Relaxed structures from a DFT study of these cases:
- a single Rh adatom on bare β-Si3N4(0001)
- a 2-atom Rh cluster on bare β-Si3N4(0001)
- a 3-atom Rh cluster on bare β-Si3N4(0001)
- a 4-atom Rh cluster on bare β-Si3N4(0001)
- a 5-atom Rh cluster on bare β-Si3N4(0001)
- a 6-atom Rh cluster on bare β-Si3N4(0001)

They can include metastable forms and reference structures, such as a clean host or a free molecule. Learned potentials proposed many of the starting structures, and made any amorphous part.

A slab (H18N60RhSi45, net moment 1 μB), relaxed in r2SCAN+rVV10 with the first 60 atoms held:
124
Lattice="13.1581 0 0 -6.5791 11.3953 0 0 0 25.8" pbc="T T F"
H 10.907 0.976 2
H 6.859 1.36 2
H 1.971 1.461 2
H 4.328 4.775 2
H 0.28 5.159 2
H 8.55 5.26 2
H -2.251 8.573 2
H 6.859 8.957 2
H 1.971 9.058 2
H 4.547 1.866 2.36
H -0.658 2.726 2.36
H 9.269 3.005 2.36
H -2.032 5.664 2.36
H 5.922 6.525 2.36
H 2.69 6.803 2.36
H 4.547 9.463 2.36
H -0.657 10.323 2.36
H -3.889 10.601 2.36
N 8.772 0 3.197
Si 10.487 0.212 3.197
Si 7.731 1.379 3.197
Si 1.52 2.207 3.197
N -0.204 2.392 3.197
N 4.609 2.426 3.197
N 8.752 2.779 3.197
N 2.193 3.798 3.197
Si 3.908 4.011 3.197
Si 1.152 5.177 3.197
Si 8.099 6.006 3.197
N -1.97 6.225 3.197
N 6.376 6.19 3.197
N 2.173 6.577 3.197
N -4.386 7.597 3.197
Si -2.672 7.809 3.197
Si 7.731 8.975 3.197
Si 1.52 9.804 3.197
N -0.204 9.989 3.197
N 4.609 10.023 3.197
N -4.406 10.375 3.197
N 4.386 0 4.649
N 10.985 1.02 4.649
N 1.97 1.372 4.649
N 6.782 1.406 4.649
Si 5.059 1.591 4.649
Si -1.152 2.42 4.649
Si 9.251 3.586 4.649
N -2.193 3.798 4.649
N 4.406 4.818 4.649
N 0.203 5.205 4.649
N 8.549 5.171 4.649
Si -1.52 5.39 4.649
Si 5.427 6.218 4.649
Si 2.672 7.384 4.649
N 4.386 7.597 4.649
N -2.173 8.617 4.649
N 1.97 8.969 4.649
N 6.782 9.003 4.649
Si 5.059 9.188 4.649
Si -1.152 10.017 4.649
Si -3.908 11.183 4.649
N 8.772 0.02 6.104
Si 10.506 0.182 6.073
Si 7.735 1.412 6.078
Si 1.491 2.203 6.08
N -0.235 2.338 6.114
N 4.666 2.424 6.118
N 8.714 2.831 6.116
N 2.204 3.787 6.103
Si 3.924 3.99 6.078
Si 1.178 5.186 6.078
Si 8.07 6.013 6.073
N -1.956 6.213 6.095
N 6.345 6.151 6.115
N 2.158 6.619 6.114
N 8.756 7.606 6.113
Si -2.676 7.789 6.088
Si 7.744 9.017 6.083
Si 1.496 9.83 6.051
N -0.226 9.968 6.116
N 4.665 10.013 6.122
N -4.422 10.439 6.128
N 4.285 4.873 7.548
N 0.218 5.072 7.489
Si -1.493 5.318 7.537
N 8.637 5.254 7.545
N -2.278 8.639 7.53
N 2.085 9.085 7.496
N 4.405 0.002 7.641
N 10.891 1.018 7.553
N 6.803 1.309 7.571
N 2.02 1.469 7.575
Si -1.173 2.387 7.637
Si 9.238 3.613 7.631
N 10.948 3.766 7.567
Si 5.416 6.211 7.641
Si 2.66 7.437 7.604
N 4.38 7.596 7.622
N 6.83 8.93 7.571
Si -1.185 9.977 7.62
Si 5.06 1.603 7.654
Si 5.093 9.174 7.656
Si -3.909 11.227 7.666
Si 7.959 1.473 8.795
Si 1.315 2.442 8.797
Si 3.775 3.829 8.785
Si 7.961 6.196 8.784
Si -5.152 9.041 8.806
Si 1.377 9.922 8.77
Si 3.865 11.363 8.8
N -1.842 6.205 8.939
N -0.266 2.371 9.046
N 4.568 2.454 9.019
N 8.764 2.829 9.044
Si 1.082 5.391 8.954
N 6.377 6.197 9.02
N 1.947 6.81 9.007
Si -2.539 7.721 8.98
N -0.211 9.71 9.024
N 4.624 9.982 9.06
N -4.387 10.423 9.059
N 2.112 3.921 9.265
N -4.308 7.595 9.277
N 2.17 11.385 9.259
Rh -0.238 7.327 9.556

A slab (H18N60RhSi45, net moment 1 μB), relaxed in PBEsol with the first 60 atoms held:
124
Lattice="13.1581 0 0 -6.5791 11.3953 0 0 0 25.8" pbc="T T F"
H 10.907 0.976 2
H 6.859 1.36 2
H 1.971 1.461 2
H 4.328 4.775 2
H 0.28 5.159 2
H 8.55 5.26 2
H -2.251 8.573 2
H 6.859 8.957 2
H 1.971 9.058 2
H 4.547 1.866 2.36
H -0.658 2.726 2.36
H 9.269 3.005 2.36
H -2.032 5.664 2.36
H 5.922 6.525 2.36
H 2.69 6.803 2.36
H 4.547 9.463 2.36
H -0.657 10.323 2.36
H -3.889 10.601 2.36
N 8.772 0 3.197
Si 10.487 0.212 3.197
Si 7.731 1.379 3.197
Si 1.52 2.207 3.197
N -0.204 2.392 3.197
N 4.609 2.426 3.197
N 8.752 2.779 3.197
N 2.193 3.798 3.197
Si 3.908 4.011 3.197
Si 1.152 5.177 3.197
Si 8.099 6.006 3.197
N -1.97 6.225 3.197
N 6.376 6.19 3.197
N 2.173 6.577 3.197
N -4.386 7.597 3.197
Si -2.672 7.809 3.197
Si 7.731 8.975 3.197
Si 1.52 9.804 3.197
N -0.204 9.989 3.197
N 4.609 10.023 3.197
N -4.406 10.375 3.197
N 4.386 0 4.649
N 10.985 1.02 4.649
N 1.97 1.372 4.649
N 6.782 1.406 4.649
Si 5.059 1.591 4.649
Si -1.152 2.42 4.649
Si 9.251 3.586 4.649
N -2.193 3.798 4.649
N 4.406 4.818 4.649
N 0.203 5.205 4.649
N 8.549 5.171 4.649
Si -1.52 5.39 4.649
Si 5.427 6.218 4.649
Si 2.672 7.384 4.649
N 4.386 7.597 4.649
N -2.173 8.617 4.649
N 1.97 8.969 4.649
N 6.782 9.003 4.649
Si 5.059 9.188 4.649
Si -1.152 10.017 4.649
Si -3.908 11.183 4.649
N 8.774 0.023 6.119
Si 10.508 0.186 6.082
Si 7.73 1.41 6.086
Si 1.494 2.198 6.089
N -0.236 2.333 6.122
N 4.669 2.426 6.124
N 8.711 2.833 6.123
N 2.207 3.784 6.119
Si 3.927 3.995 6.086
Si 1.176 5.181 6.085
Si 8.074 6.009 6.08
N 6.345 6.147 6.121
N -1.958 6.216 6.099
N 2.157 6.616 6.118
N 8.752 7.606 6.126
Si -2.679 7.795 6.095
Si 7.738 9.018 6.091
Si 1.5 9.831 6.058
N -0.224 9.969 6.122
N 4.67 10.015 6.129
N -4.427 10.443 6.136
N 0.217 5.051 7.499
Si -1.494 5.323 7.543
N -2.294 8.656 7.534
N 2.1 9.087 7.501
N 10.886 1.025 7.566
N 6.794 1.296 7.58
N 2.027 1.468 7.588
Si 9.235 3.602 7.644
N 10.948 3.767 7.589
N 4.281 4.886 7.557
N 8.652 5.252 7.554
Si 2.658 7.429 7.612
N 4.379 7.596 7.637
N 6.826 8.926 7.584
Si -1.18 9.981 7.627
N 4.404 0.004 7.656
Si 5.05 1.61 7.666
Si -1.164 2.39 7.652
Si 5.427 6.217 7.653
Si 5.086 9.181 7.669
Si -3.911 11.219 7.679
Si 7.959 1.461 8.804
Si 1.317 2.456 8.806
Si 3.764 3.834 8.791
Si 7.971 6.206 8.79
Si -5.142 9.034 8.816
Si 1.376 9.897 8.793
Si 3.851 11.358 8.811
N -1.795 6.24 8.948
N 4.56 2.453 9.045
Si 1.06 5.397 8.979
N 6.381 6.209 9.045
N 1.915 6.836 9.021
Si -2.522 7.758 9.008
N -0.224 9.674 9.046
N -0.268 2.373 9.078
N 8.767 2.823 9.07
N 4.618 9.975 9.09
N -4.378 10.422 9.088
N 2.107 3.938 9.297
N -4.291 7.593 9.312
N 2.158 11.372 9.293
Rh -0.224 7.353 9.536

A slab (H18N60RhSi45, net moment 1 μB), relaxed in rev-vdW-DF2 with the first 60 atoms held:
124
Lattice="13.1581 0 0 -6.5791 11.3953 0 0 0 25.8" pbc="T T F"
H 10.907 0.976 2
H 6.859 1.36 2
H 1.971 1.461 2
H 4.328 4.775 2
H 0.28 5.159 2
H 8.55 5.26 2
H -2.251 8.573 2
H 6.859 8.957 2
H 1.971 9.058 2
H 4.547 1.866 2.36
H -0.658 2.726 2.36
H 9.269 3.005 2.36
H -2.032 5.664 2.36
H 5.922 6.525 2.36
H 2.69 6.803 2.36
H 4.547 9.463 2.36
H -0.657 10.323 2.36
H -3.889 10.601 2.36
N 8.772 0 3.197
Si 10.487 0.212 3.197
Si 7.731 1.379 3.197
Si 1.52 2.207 3.197
N -0.204 2.392 3.197
N 4.609 2.426 3.197
N 8.752 2.779 3.197
N 2.193 3.798 3.197
Si 3.908 4.011 3.197
Si 1.152 5.177 3.197
Si 8.099 6.006 3.197
N -1.97 6.225 3.197
N 6.376 6.19 3.197
N 2.173 6.577 3.197
N -4.386 7.597 3.197
Si -2.672 7.809 3.197
Si 7.731 8.975 3.197
Si 1.52 9.804 3.197
N -0.204 9.989 3.197
N 4.609 10.023 3.197
N -4.406 10.375 3.197
N 4.386 0 4.649
N 10.985 1.02 4.649
N 1.97 1.372 4.649
N 6.782 1.406 4.649
Si 5.059 1.591 4.649
Si -1.152 2.42 4.649
Si 9.251 3.586 4.649
N -2.193 3.798 4.649
N 4.406 4.818 4.649
N 0.203 5.205 4.649
N 8.549 5.171 4.649
Si -1.52 5.39 4.649
Si 5.427 6.218 4.649
Si 2.672 7.384 4.649
N 4.386 7.597 4.649
N -2.173 8.617 4.649
N 1.97 8.969 4.649
N 6.782 9.003 4.649
Si 5.059 9.188 4.649
Si -1.152 10.017 4.649
Si -3.908 11.183 4.649
N 8.773 0.02 6.113
Si 10.509 0.185 6.087
Si 7.731 1.41 6.092
Si 1.492 2.198 6.094
N -0.238 2.336 6.127
N 4.668 2.424 6.131
N 8.713 2.833 6.128
N 2.203 3.785 6.115
Si 3.925 3.994 6.091
Si 1.172 5.185 6.093
Si 8.074 6.01 6.086
N 6.344 6.148 6.128
N -1.954 6.215 6.106
N 2.155 6.62 6.124
N 8.756 7.607 6.124
Si -2.674 7.795 6.103
Si 7.739 9.018 6.097
Si 1.499 9.826 6.066
N -0.227 9.966 6.128
N 4.669 10.013 6.134
N -4.423 10.442 6.141
N 0.22 5.067 7.518
N 2.09 9.085 7.518
N 10.89 1.02 7.576
N 6.802 1.306 7.593
N 2.024 1.468 7.598
N 10.948 3.768 7.592
N 4.284 4.874 7.569
Si -1.494 5.325 7.557
N 8.641 5.254 7.567
Si 2.658 7.43 7.624
N 4.381 7.595 7.642
N -2.283 8.643 7.555
N 6.828 8.928 7.593
Si -1.179 9.978 7.639
N 4.404 0.003 7.66
Si 5.058 1.608 7.676
Si -1.167 2.387 7.66
Si 9.234 3.607 7.653
Si 5.422 6.21 7.662
Si 5.089 9.179 7.677
Si -3.912 11.221 7.688
Si 7.947 1.472 8.841
Si 1.321 2.432 8.841
Si 3.783 3.837 8.828
Si 7.965 6.187 8.826
Si -5.162 9.041 8.85
Si 1.385 9.903 8.819
Si 3.87 11.373 8.846
Si 1.069 5.388 9.005
N -1.819 6.223 8.972
N 1.944 6.815 9.043
Si -2.53 7.749 9.034
N -0.272 2.373 9.091
N 4.572 2.447 9.064
N 8.77 2.831 9.087
N 6.37 6.199 9.063
N -0.219 9.708 9.066
N 4.617 9.971 9.103
N -4.377 10.424 9.103
N 2.115 3.921 9.313
N -4.306 7.593 9.325
N 2.168 11.382 9.311
Rh -0.226 7.342 9.6

A slab (H18N60Rh2Si45, net moment 2 μB), relaxed in r2SCAN+rVV10 with the first 60 atoms held:
125
Lattice="13.1581 0 0 -6.5791 11.3953 0 0 0 25.8" pbc="T T F"
H 10.907 0.976 2
H 6.859 1.36 2
H 1.971 1.461 2
H 4.328 4.775 2
H 0.28 5.159 2
H 8.55 5.26 2
H -2.251 8.573 2
H 6.859 8.957 2
H 1.971 9.058 2
H 4.547 1.866 2.36
H -0.658 2.726 2.36
H 9.269 3.005 2.36
H -2.032 5.664 2.36
H 5.922 6.525 2.36
H 2.69 6.803 2.36
H 4.547 9.463 2.36
H -0.657 10.323 2.36
H -3.889 10.601 2.36
N 8.772 0 3.197
Si 10.487 0.212 3.197
Si 7.731 1.379 3.197
Si 1.52 2.207 3.197
N -0.204 2.392 3.197
N 4.609 2.426 3.197
N 8.752 2.779 3.197
N 2.193 3.798 3.197
Si 3.908 4.011 3.197
Si 1.152 5.177 3.197
Si 8.099 6.006 3.197
N -1.97 6.225 3.197
N 6.376 6.19 3.197
N 2.173 6.577 3.197
N -4.386 7.597 3.197
Si -2.672 7.809 3.197
Si 7.731 8.975 3.197
Si 1.52 9.804 3.197
N -0.204 9.989 3.197
N 4.609 10.023 3.197
N -4.406 10.375 3.197
N 4.386 0 4.649
N 10.985 1.02 4.649
N 1.97 1.372 4.649
N 6.782 1.406 4.649
Si 5.059 1.591 4.649
Si -1.152 2.42 4.649
Si 9.251 3.586 4.649
N -2.193 3.798 4.649
N 4.406 4.818 4.649
N 0.203 5.205 4.649
N 8.549 5.171 4.649
Si -1.52 5.39 4.649
Si 5.427 6.218 4.649
Si 2.672 7.384 4.649
N 4.386 7.597 4.649
N -2.173 8.617 4.649
N 1.97 8.969 4.649
N 6.782 9.003 4.649
Si 5.059 9.188 4.649
Si -1.152 10.017 4.649
Si -3.908 11.183 4.649
N 8.782 0.02 6.106
Si 10.512 0.175 6.077
Si 7.737 1.403 6.075
Si 1.49 2.208 6.075
N -0.236 2.339 6.116
N 4.666 2.432 6.114
N 8.713 2.827 6.109
N 2.202 3.792 6.111
Si 3.925 3.996 6.079
Si 1.175 5.194 6.082
Si 8.074 6.009 6.075
N -1.966 6.206 6.098
N 6.347 6.153 6.117
N 2.166 6.613 6.117
N 8.762 7.605 6.12
Si -2.672 7.788 6.09
Si 7.74 9.012 6.083
Si 1.504 9.829 6.072
N -0.221 9.983 6.099
N 4.673 10.004 6.129
N -4.426 10.432 6.123
N 0.207 5.105 7.485
N 8.655 5.245 7.541
Si -1.499 5.288 7.509
N -2.204 8.602 7.533
N 2.072 9.079 7.503
N 4.377 0.018 7.586
N 10.906 0.996 7.564
N 6.803 1.304 7.558
N 2.001 1.464 7.569
Si 5.069 1.601 7.64
Si -1.173 2.368 7.64
Si 9.227 3.59 7.628
N 10.944 3.743 7.564
N 4.303 4.867 7.558
Si 2.643 7.442 7.609
N 6.843 8.92 7.579
Si -1.195 10.022 7.569
Si 5.433 6.212 7.653
N 4.372 7.582 7.657
Si 5.099 9.165 7.672
Si -3.923 11.231 7.651
Si 7.968 1.416 8.786
Si 1.325 2.436 8.796
Si 3.792 3.805 8.775
Si 8.016 6.214 8.779
Si -5.112 9.026 8.798
Si 3.856 11.338 8.81
Si 1.416 9.791 8.924
N 4.581 2.43 9.02
N 8.759 2.789 9.03
Si 1.009 5.319 9.018
N -1.915 6.099 8.986
N 6.427 6.222 9.013
N 1.796 6.821 8.981
Si -2.402 7.75 9.03
N -0.239 9.923 8.973
N -0.26 2.401 9.055
N 4.649 9.975 9.075
N -4.371 10.423 9.05
N 2.138 3.902 9.252
N -4.228 7.602 9.273
N 2.183 11.353 9.281
Rh 0.102 7.974 9.717
Rh -0.716 5.678 10.437

A slab (H18N60Rh2Si45, net moment 2 μB), relaxed in r2SCAN+rVV10 with the first 60 atoms held:
125
Lattice="13.1581 0 0 -6.5791 11.3953 0 0 0 25.8" pbc="T T F"
H 10.907 0.976 2
H 6.859 1.36 2
H 1.971 1.461 2
H 4.328 4.775 2
H 0.28 5.159 2
H 8.55 5.26 2
H -2.251 8.573 2
H 6.859 8.957 2
H 1.971 9.058 2
H 4.547 1.866 2.36
H -0.658 2.726 2.36
H 9.269 3.005 2.36
H -2.032 5.664 2.36
H 5.922 6.525 2.36
H 2.69 6.803 2.36
H 4.547 9.463 2.36
H -0.657 10.323 2.36
H -3.889 10.601 2.36
N 8.772 0 3.197
Si 10.487 0.212 3.197
Si 7.731 1.379 3.197
Si 1.52 2.207 3.197
N -0.204 2.392 3.197
N 4.609 2.426 3.197
N 8.752 2.779 3.197
N 2.193 3.798 3.197
Si 3.908 4.011 3.197
Si 1.152 5.177 3.197
Si 8.099 6.006 3.197
N -1.97 6.225 3.197
N 6.376 6.19 3.197
N 2.173 6.577 3.197
N -4.386 7.597 3.197
Si -2.672 7.809 3.197
Si 7.731 8.975 3.197
Si 1.52 9.804 3.197
N -0.204 9.989 3.197
N 4.609 10.023 3.197
N -4.406 10.375 3.197
N 4.386 0 4.649
N 10.985 1.02 4.649
N 1.97 1.372 4.649
N 6.782 1.406 4.649
Si 5.059 1.591 4.649
Si -1.152 2.42 4.649
Si 9.251 3.586 4.649
N -2.193 3.798 4.649
N 4.406 4.818 4.649
N 0.203 5.205 4.649
N 8.549 5.171 4.649
Si -1.52 5.39 4.649
Si 5.427 6.218 4.649
Si 2.672 7.384 4.649
N 4.386 7.597 4.649
N -2.173 8.617 4.649
N 1.97 8.969 4.649
N 6.782 9.003 4.649
Si 5.059 9.188 4.649
Si -1.152 10.017 4.649
Si -3.908 11.183 4.649
Si 10.492 0.185 6.084
Si 7.746 1.404 6.076
Si 1.5 2.218 6.091
N -0.222 2.401 6.097
N 4.667 2.414 6.124
N 8.721 2.832 6.115
N 2.205 3.802 6.121
Si 3.935 3.984 6.084
Si 1.167 5.196 6.074
Si 8.052 6.003 6.077
N 6.326 6.146 6.129
N -1.908 6.237 6.108
N 2.156 6.619 6.116
N -4.374 7.579 6.106
Si -2.654 7.792 6.074
Si 7.761 8.976 6.07
Si 1.498 9.796 6.079
N -0.227 9.938 6.114
N 4.644 10.011 6.118
N -4.402 10.393 6.1
N 2.184 11.391 6.114
N 10.903 1.068 7.488
N 1.965 1.403 7.536
Si -1.249 2.462 7.51
N 10.923 3.849 7.549
N 0.213 5.075 7.537
N 6.826 8.856 7.501
N 6.847 1.333 7.57
Si 9.217 3.63 7.636
N 4.303 4.807 7.579
N 8.564 5.248 7.563
Si -1.504 5.407 7.625
N -2.273 8.65 7.559
N 2.064 9.033 7.558
Si 5.124 9.181 7.607
Si -1.148 10.004 7.641
Si -3.884 11.219 7.573
N -2.175 11.394 7.589
Si 5.109 1.58 7.653
Si 5.386 6.194 7.671
Si 2.662 7.381 7.653
N 4.379 7.615 7.658
Si 8.031 1.433 8.795
Si 3.792 3.71 8.798
Si 1.369 5.142 8.78
Si 7.89 6.18 8.81
Si -2.755 7.582 8.784
Si 1.401 10.008 8.774
Si 7.774 9.06 8.917
Si 10.686 0.263 9.018
Si 1.317 2.007 9.028
N -0.343 2.449 8.986
N -1.96 6.212 9.029
N 2.171 6.514 9.012
N -0.184 10.013 9.019
N 5.014 10.223 8.984
N -4.451 10.433 8.975
N 4.635 2.373 9.051
N 8.797 2.821 9.054
N 6.314 6.184 9.075
N 2.118 3.658 9.272
N 8.743 7.621 9.278
N 2.314 11.39 9.252
Rh -6.303 11.111 9.73
Rh 11.885 1.56 10.434

A slab (H18N60Rh2Si45), relaxed in r2SCAN+rVV10 with the first 60 atoms held:
125
Lattice="13.1581 0 0 -6.5791 11.3953 0 0 0 25.8" pbc="T T F"
H 10.907 0.976 2
H 6.859 1.36 2
H 1.971 1.461 2
H 4.328 4.775 2
H 0.28 5.159 2
H 8.55 5.26 2
H -2.251 8.573 2
H 6.859 8.957 2
H 1.971 9.058 2
H 4.547 1.866 2.36
H -0.658 2.726 2.36
H 9.269 3.005 2.36
H -2.032 5.664 2.36
H 5.922 6.525 2.36
H 2.69 6.803 2.36
H 4.547 9.463 2.36
H -0.657 10.323 2.36
H -3.889 10.601 2.36
N 8.772 0 3.197
Si 10.487 0.212 3.197
Si 7.731 1.379 3.197
Si 1.52 2.207 3.197
N -0.204 2.392 3.197
N 4.609 2.426 3.197
N 8.752 2.779 3.197
N 2.193 3.798 3.197
Si 3.908 4.011 3.197
Si 1.152 5.177 3.197
Si 8.099 6.006 3.197
N -1.97 6.225 3.197
N 6.376 6.19 3.197
N 2.173 6.577 3.197
N -4.386 7.597 3.197
Si -2.672 7.809 3.197
Si 7.731 8.975 3.197
Si 1.52 9.804 3.197
N -0.204 9.989 3.197
N 4.609 10.023 3.197
N -4.406 10.375 3.197
N 4.386 0 4.649
N 10.985 1.02 4.649
N 1.97 1.372 4.649
N 6.782 1.406 4.649
Si 5.059 1.591 4.649
Si -1.152 2.42 4.649
Si 9.251 3.586 4.649
N -2.193 3.798 4.649
N 4.406 4.818 4.649
N 0.203 5.205 4.649
N 8.549 5.171 4.649
Si -1.52 5.39 4.649
Si 5.427 6.218 4.649
Si 2.672 7.384 4.649
N 4.386 7.597 4.649
N -2.173 8.617 4.649
N 1.97 8.969 4.649
N 6.782 9.003 4.649
Si 5.059 9.188 4.649
Si -1.152 10.017 4.649
Si -3.908 11.183 4.649
Si 10.505 0.196 6.074
Si 7.762 1.375 6.071
Si 1.5 2.2 6.08
N -0.227 2.344 6.115
N 4.648 2.416 6.119
N 8.754 2.795 6.099
N 2.189 3.794 6.119
Si 3.919 3.989 6.092
Si 1.166 5.199 6.075
Si 8.072 6.016 6.089
N -1.914 6.208 6.127
N 6.355 6.209 6.095
N 2.138 6.627 6.111
N -4.372 7.597 6.125
Si -2.643 7.781 6.084
Si 7.747 8.994 6.073
Si 1.472 9.802 6.075
N -0.254 9.944 6.129
N 4.674 10.04 6.105
N -4.419 10.415 6.116
N 2.208 11.375 6.104
N 6.83 1.238 7.495
N 4.343 4.875 7.493
N 8.522 5.192 7.546
Si 5.329 6.288 7.516
N 4.327 7.66 7.524
N 6.792 8.878 7.529
N 10.885 1.052 7.563
N 2.069 1.434 7.558
Si 5.135 1.576 7.593
Si -1.147 2.406 7.644
Si 9.261 3.616 7.573
N -2.186 3.792 7.605
N 0.267 5.123 7.571
Si 2.632 7.428 7.627
N -2.273 8.604 7.58
N 1.978 9.043 7.559
Si 5.074 9.206 7.619
N 4.379 0.019 7.665
Si -1.47 5.374 7.658
Si -1.191 9.991 7.673
Si -3.919 11.175 7.654
Si 1.413 2.416 8.774
Si 1.459 5.223 8.792
Si -2.788 7.505 8.797
Si 7.934 8.935 8.783
Si 1.314 9.964 8.815
Si 3.831 11.367 8.782
Si 7.748 1.416 8.945
N -0.173 2.424 9.016
N 5.048 2.644 8.97
N 8.646 2.834 8.962
Si 4.14 4.099 9.041
Si 7.838 5.846 8.993
N 6.225 6.353 8.981
N 2.216 6.617 9.044
N 4.633 10.004 9.03
N -4.409 10.302 9.009
N -1.944 6.17 9.053
N -0.263 9.986 9.078
N 2.336 3.793 9.248
N 8.755 0.001 9.281
N 8.696 7.451 9.27
Rh 6.815 3.38 9.752
Rh 5.361 5.356 10.438

A slab (H18N60Rh2Si45, net moment 2 μB), relaxed in PBEsol with the first 60 atoms held:
125
Lattice="13.1581 0 0 -6.5791 11.3953 0 0 0 25.8" pbc="T T F"
H 10.907 0.976 2
H 6.859 1.36 2
H 1.971 1.461 2
H 4.328 4.775 2
H 0.28 5.159 2
H 8.55 5.26 2
H -2.251 8.573 2
H 6.859 8.957 2
H 1.971 9.058 2
H 4.547 1.866 2.36
H -0.658 2.726 2.36
H 9.269 3.005 2.36
H -2.032 5.664 2.36
H 5.922 6.525 2.36
H 2.69 6.803 2.36
H 4.547 9.463 2.36
H -0.657 10.323 2.36
H -3.889 10.601 2.36
N 8.772 0 3.197
Si 10.487 0.212 3.197
Si 7.731 1.379 3.197
Si 1.52 2.207 3.197
N -0.204 2.392 3.197
N 4.609 2.426 3.197
N 8.752 2.779 3.197
N 2.193 3.798 3.197
Si 3.908 4.011 3.197
Si 1.152 5.177 3.197
Si 8.099 6.006 3.197
N -1.97 6.225 3.197
N 6.376 6.19 3.197
N 2.173 6.577 3.197
N -4.386 7.597 3.197
Si -2.672 7.809 3.197
Si 7.731 8.975 3.197
Si 1.52 9.804 3.197
N -0.204 9.989 3.197
N 4.609 10.023 3.197
N -4.406 10.375 3.197
N 4.386 0 4.649
N 10.985 1.02 4.649
N 1.97 1.372 4.649
N 6.782 1.406 4.649
Si 5.059 1.591 4.649
Si -1.152 2.42 4.649
Si 9.251 3.586 4.649
N -2.193 3.798 4.649
N 4.406 4.818 4.649
N 0.203 5.205 4.649
N 8.549 5.171 4.649
Si -1.52 5.39 4.649
Si 5.427 6.218 4.649
Si 2.672 7.384 4.649
N 4.386 7.597 4.649
N -2.173 8.617 4.649
N 1.97 8.969 4.649
N 6.782 9.003 4.649
Si 5.059 9.188 4.649
Si -1.152 10.017 4.649
Si -3.908 11.183 4.649
Si 10.493 0.191 6.093
Si 7.741 1.401 6.083
Si 1.504 2.216 6.099
N -0.22 2.403 6.101
N 4.67 2.415 6.131
N 8.716 2.832 6.12
N 2.208 3.803 6.135
Si 3.938 3.989 6.093
Si 1.163 5.193 6.082
Si 8.053 5.999 6.085
N 6.324 6.143 6.137
N -1.904 6.241 6.113
N 2.155 6.618 6.122
N -4.372 7.576 6.118
Si -2.653 7.798 6.083
Si 7.759 8.971 6.077
Si 1.503 9.792 6.088
N -0.226 9.936 6.12
N 4.645 10.013 6.124
N -4.403 10.39 6.106
N 2.185 11.389 6.129
N 10.902 1.079 7.5
N 1.97 1.402 7.548
Si -1.244 2.476 7.52
N 0.203 5.063 7.544
N 6.82 8.836 7.506
N 6.844 1.325 7.582
Si 9.211 3.62 7.646
N 10.914 3.856 7.551
N 4.304 4.812 7.593
N 8.564 5.245 7.575
Si -1.514 5.415 7.635
N -2.276 8.662 7.569
N 2.075 9.025 7.567
Si 5.12 9.182 7.613
Si -3.886 11.212 7.582
N -2.175 11.394 7.604
Si 5.104 1.586 7.667
Si 5.394 6.197 7.686
Si 2.659 7.364 7.665
N 4.377 7.615 7.677
Si -1.138 10.01 7.652
Si 8.04 1.419 8.804
Si 3.78 3.704 8.808
Si 1.367 5.119 8.79
Si 7.892 6.185 8.825
Si -2.763 7.582 8.791
Si 1.411 10.012 8.781
Si 7.746 9.047 8.944
Si 10.703 0.288 9.046
Si 1.304 1.981 9.049
N -0.35 2.48 9.007
N 2.174 6.497 9.034
N -0.18 10.025 9.044
N 5.049 10.241 8.994
N -4.484 10.441 8.99
N 4.636 2.368 9.08
N 8.804 2.816 9.078
N -1.965 6.208 9.054
N 6.309 6.197 9.107
N 2.11 3.638 9.304
N 8.741 7.625 9.315
N 2.335 11.384 9.284
Rh -6.31 11.096 9.73
Rh 11.933 1.554 10.451
